Relaxed surfaces of MgNi3Rh3P4 (P-6m2)

Miller indices refer to the conventional cell with roughly a = 6.9 Å, c = 3.5 Å. A slab's termination, or an adsorbate's site, needn't be the most stable one. Unless it was free, the lattice is the bulk crystal's, which may come from another functional.

A (20-21) slab (5 Mg, 15 Ni, 20 P and 15 Rh atoms), relaxed in r2SCAN with the first 18 atoms held:
55
Lattice="6.8482 0 0 3.4241 9.1084 0 0 0 24.5839" pbc="T T F"
Rh 2.009 4.442 10.301
Rh 4.839 4.442 10.301
P 1.845 2.005 10.488
P 5.004 2.005 10.488
P 3.424 6.41 10.662
P 6.848 7.821 11.671
Ni 6.848 5.408 11.829
Ni 1.96 0.575 12.155
Ni 4.889 0.575 12.155
Rh 3.424 2.847 12.161
Mg 6.848 2.623 12.421
Rh 4.839 7.066 12.552
Rh 8.857 7.066 12.552
P 1.845 4.628 12.738
P 5.004 4.628 12.738
P 3.424 9.033 12.913
P 3.424 1.336 13.922
Ni 6.848 8.032 14.08
P 6.848 2.548 7.311
Ni 6.848 0.265 7.562
Rh 6.848 6.78 7.719
Ni 5.553 4.325 7.755
Ni 8.144 4.325 7.755
Mg 3.424 6.509 7.864
P 5.337 8.512 8.11
P 8.36 8.512 8.11
Rh 2.03 1.81 8.161
Rh 4.818 1.81 8.161
P 3.424 3.798 8.249
P 6.848 5.223 9.348
Ni 6.848 2.789 9.642
Ni 5.379 7.084 9.888
Ni 8.318 7.084 9.888
Rh 3.424 0.238 9.952
Mg 3.424 9.081 10.142
Ni 1.99 3.208 14.393
Ni 4.859 3.208 14.393
Rh 3.424 5.508 14.425
Mg 6.848 5.221 14.693
Rh 1.42 0.608 14.751
Rh 5.428 0.608 14.751
P 4.988 7.27 15.048
P 8.709 7.27 15.048
P 6.848 2.511 15.183
Ni 3.424 1.534 16.347
P 3.424 4.005 16.262
Ni 4.966 5.708 16.578
Ni 8.731 5.708 16.578
Rh 3.424 8.205 16.624
Rh 1.385 3.107 16.966
Rh 5.464 3.107 16.966
Mg 6.848 7.814 16.979
P 1.546 0.781 17.208
P 5.302 0.781 17.208
P 6.848 5.025 17.463

A (10-11) slab (4 Mg, 12 Ni, 16 P and 12 Rh atoms), relaxed in r2SCAN with the first 16 atoms held:
44
Lattice="6.8482 0 0 3.4241 6.8644 0 0 0 26.0374" pbc="T T F"
P 3.424 0.032 11.325
P 1.845 3.531 11.286
P 5.004 3.531 11.286
Rh 4.839 5.895 11.909
Rh 8.857 5.895 11.909
Ni 1.96 1.633 12.392
Ni 4.889 1.633 12.392
P 6.848 0.77 12.895
Rh 3.424 3.777 13.143
Mg 6.848 3.481 13.315
Ni 6.848 6.306 13.669
P 3.424 1.773 14.311
P 5.004 5.271 14.272
P 8.693 5.271 14.272
Rh 1.415 0.771 14.895
Rh 5.433 0.771 14.895
Rh 3.424 0.353 7.387
Mg 6.848 0.14 7.594
Ni 6.848 2.838 7.984
P 1.921 1.872 8.205
P 4.927 1.872 8.205
P 6.848 5.111 8.342
Rh 4.825 4.167 8.96
Rh 8.872 4.167 8.96
Ni 5.386 6.747 9.43
Ni 8.31 6.747 9.43
P 3.424 5.841 9.912
Rh 3.424 2.058 10.2
Mg 6.848 1.724 10.35
Ni 6.848 4.594 10.69
Ni 1.991 3.367 15.407
Ni 4.857 3.367 15.407
P 6.848 2.431 15.931
Mg 6.848 5.292 16.239
Rh 3.424 5.623 16.164
Ni 3.424 1.253 16.631
P 1.613 0.121 17.358
P 5.235 0.121 17.358
P 3.424 3.495 17.374
Rh 1.387 2.364 17.82
Rh 5.461 2.364 17.82
Ni 5.017 4.925 18.044
Ni 8.68 4.925 18.044
P 6.848 4.043 18.737

A (11-22) slab (7 Mg, 21 Ni, 28 P and 21 Rh atoms), relaxed in r2SCAN:
77
Lattice="7.671 0 0 0 11.8614 0 0 0 25.4079" pbc="T T F"
Rh 6.504 3.146 7.396
P 2.653 10.753 7.366
Ni 2.659 1.043 7.522
P 0.84 2.177 8.017
P 4.637 1.942 8.096
Rh 4.744 11.452 8.202
Mg 4.762 5.872 8.286
Ni 1.037 9.76 8.373
P 7.18 4.833 8.719
Rh 3.493 9.006 8.729
P 6.88 10.827 8.817
Ni 6.698 1.168 9.016
Ni 7.167 6.959 9.038
Rh 2.831 3.109 9.051
P 1.55 7.9 9.508
Rh 1.609 5.565 9.605
P 5.407 8.078 9.563
Mg 1.544 0.092 9.656
Ni 5.406 3.642 9.654
Ni 4.188 1.152 10.305
Rh 0.332 3.153 10.33
P 4.068 10.756 10.312
P 3.716 4.857 10.435
Rh 7.35 9.115 10.446
Ni 3.604 7.082 10.482
Ni 2.333 9.55 11.111
P 6.197 1.983 11.189
P 2.39 2.157 11.162
Mg 6.131 5.922 11.219
Rh 6.21 11.525 11.211
Ni 1.023 7.111 11.745
P 0.949 4.9 11.826
Rh 4.911 9.071 11.819
P 0.707 10.782 11.98
Ni 0.668 1.121 12.058
Rh 4.382 3.182 12.085
Ni 6.95 3.718 12.704
Rh 3.115 5.626 12.704
P 3.115 7.926 12.704
P 6.95 8.085 12.704
Mg 3.115 11.806 12.704
Rh 1.848 3.182 13.323
Ni 5.562 1.121 13.35
P 5.523 10.782 13.428
P 5.281 4.9 13.582
Rh 1.319 9.071 13.589
Ni 5.206 7.111 13.663
P 0.032 1.983 14.219
P 3.839 2.157 14.245
Mg 0.099 5.922 14.189
Rh 0.02 11.525 14.197
Ni 3.897 9.55 14.297
Ni 2.626 7.082 14.925
P 2.514 4.857 14.972
Rh 6.551 9.115 14.962
Ni 2.042 1.152 15.103
Rh 5.898 3.153 15.078
P 2.162 10.756 15.096
Mg 4.686 0.092 15.752
Ni 0.824 3.642 15.753
Rh 4.621 5.565 15.803
P 0.823 8.078 15.845
P 4.679 7.9 15.9
Ni 7.202 1.168 16.392
Rh 3.398 3.109 16.357
Ni 6.734 6.959 16.37
P 7.021 10.827 16.59
P 6.721 4.833 16.689
Rh 2.736 9.006 16.679
Ni 5.192 9.76 17.035
Mg 1.467 5.872 17.122
Rh 1.486 11.452 17.206
P 1.592 1.942 17.312
P 5.39 2.177 17.391
Ni 3.571 1.043 17.886
Rh 7.397 3.146 18.012
P 3.577 10.753 18.041

A (11-21) slab (5 Mg, 15 Ni, 20 P and 15 Rh atoms), relaxed in r2SCAN with the first 22 atoms held:
55
Lattice="7.671 0 0 -1.4993 7.5231 0 0 0 25.6736" pbc="T T F"
Rh 4.614 1.22 10.784
P 6.803 2.3 10.995
Ni 1.029 7.037 10.995
Rh -0.236 4.658 11.206
Ni 2.336 4.632 12.035
P 3.983 3.176 12.117
Mg 1.557 1.898 12.211
Rh 4.909 5.442 12.211
P 3.115 6.914 12.211
P -0.721 6.793 12.305
Ni 6.7 0.601 12.387
Rh 6.172 3.118 13.216
Ni 4.086 1.413 13.427
P 0.689 4.199 13.427
Rh 1.321 6.556 13.638
P 5.54 5.074 14.549
Ni 3.894 6.53 14.468
P 6.172 1.289 14.644
Mg 3.115 3.797 14.644
Rh -1.205 7.341 14.644
P 2.336 1.169 14.738
Ni 0.587 2.499 14.819
P -0.539 6.918 7.179
Rh 1.862 1.634 7.421
P -0.001 2.997 7.426
P 3.679 3.106 7.435
Mg 4.58 5.658 7.415
Ni 7.029 0.826 7.457
Ni 1.831 4.227 7.679
Rh 1.605 6.845 8.329
Ni -0.478 5.086 8.448
P 5.191 0.395 8.499
Rh 5.701 2.804 8.612
P 2.463 1.275 9.646
Ni 0.718 2.705 9.601
P 1.532 5.036 9.741
P 5.41 4.877 9.826
Mg -1.465 7.473 9.785
Rh 3.296 3.524 9.85
Ni 3.621 6.206 9.95
Rh 0.084 5.017 15.568
Ni 5.638 3.347 15.857
P 2.241 6.077 15.855
Rh 4.381 0.967 16.004
Ni 6.9 0.784 16.964
Rh 1.817 1.627 17.001
P 0.051 3.139 17.11
Ni 2.083 4.259 17.11
P -0.591 6.938 17.108
P 3.8 2.979 17.244
Mg 4.595 5.591 17.511
Rh 1.637 6.822 17.856
Ni -0.412 5.03 18.094
P 5.092 0.508 18.28
Rh 5.764 2.76 18.308
